Relaxed structures from a DFT study of gaseous Cu(OMe)2; name: dimethoxocopper

They can include metastable forms and fragments. An ion may have rearranged or come apart. Learned potentials proposed many of the starting structures.

The neutral form of Cu(OMe)2 (2 C, 1 Cu, 6 H and 2 O atoms, doublet), relaxed in ωB97X-D3(BJ):
11
pbc="F F F"
Cu -0.006 -0.004 -0.001
C 0.532 0.027 -2.775
O 0.838 -0.392 -1.472
H 0.401 -0.852 -3.418
H -0.375 0.64 -2.837
H 1.371 0.61 -3.176
C -0.531 -0.027 2.775
O -0.845 0.386 1.472
H 0.356 -0.67 2.83
H -0.358 0.856 3.404
H -1.382 -0.574 3.198

The cation of Cu(OMe)2 (2 C, 1 Cu, 6 H and 2 O atoms, charge +1, triplet), relaxed in ωB97X-D3(BJ):
11
pbc="F F F"
Cu 0.288 0.416 0.061
C 0.498 -0.056 -2.851
O 1.018 0.198 -1.595
H 1.067 -0.898 -3.276
H -0.577 -0.233 -2.863
H 0.777 0.805 -3.482
C -0.611 -0.113 2.827
O -0.405 0.693 1.724
H -0.337 -1.158 2.677
H -0.051 0.343 3.661
H -1.668 0.002 3.118

The anion of Cu(OMe)2 (2 C, 1 Cu, 6 H and 2 O atoms, charge -1, singlet), relaxed in ωB97X-D3(BJ):
11
pbc="F F F"
Cu 0.397 0.57 0.086
C 0.402 0.022 -2.671
O 1.166 0.361 -1.575
H -0.118 -0.954 -2.573
H -0.391 0.761 -2.911
H 1.031 -0.058 -3.582
C -0.497 -0.158 2.651
O -0.296 0.879 1.765
H 0.427 -0.719 2.904
H -0.9 0.217 3.614
H -1.221 -0.92 2.293
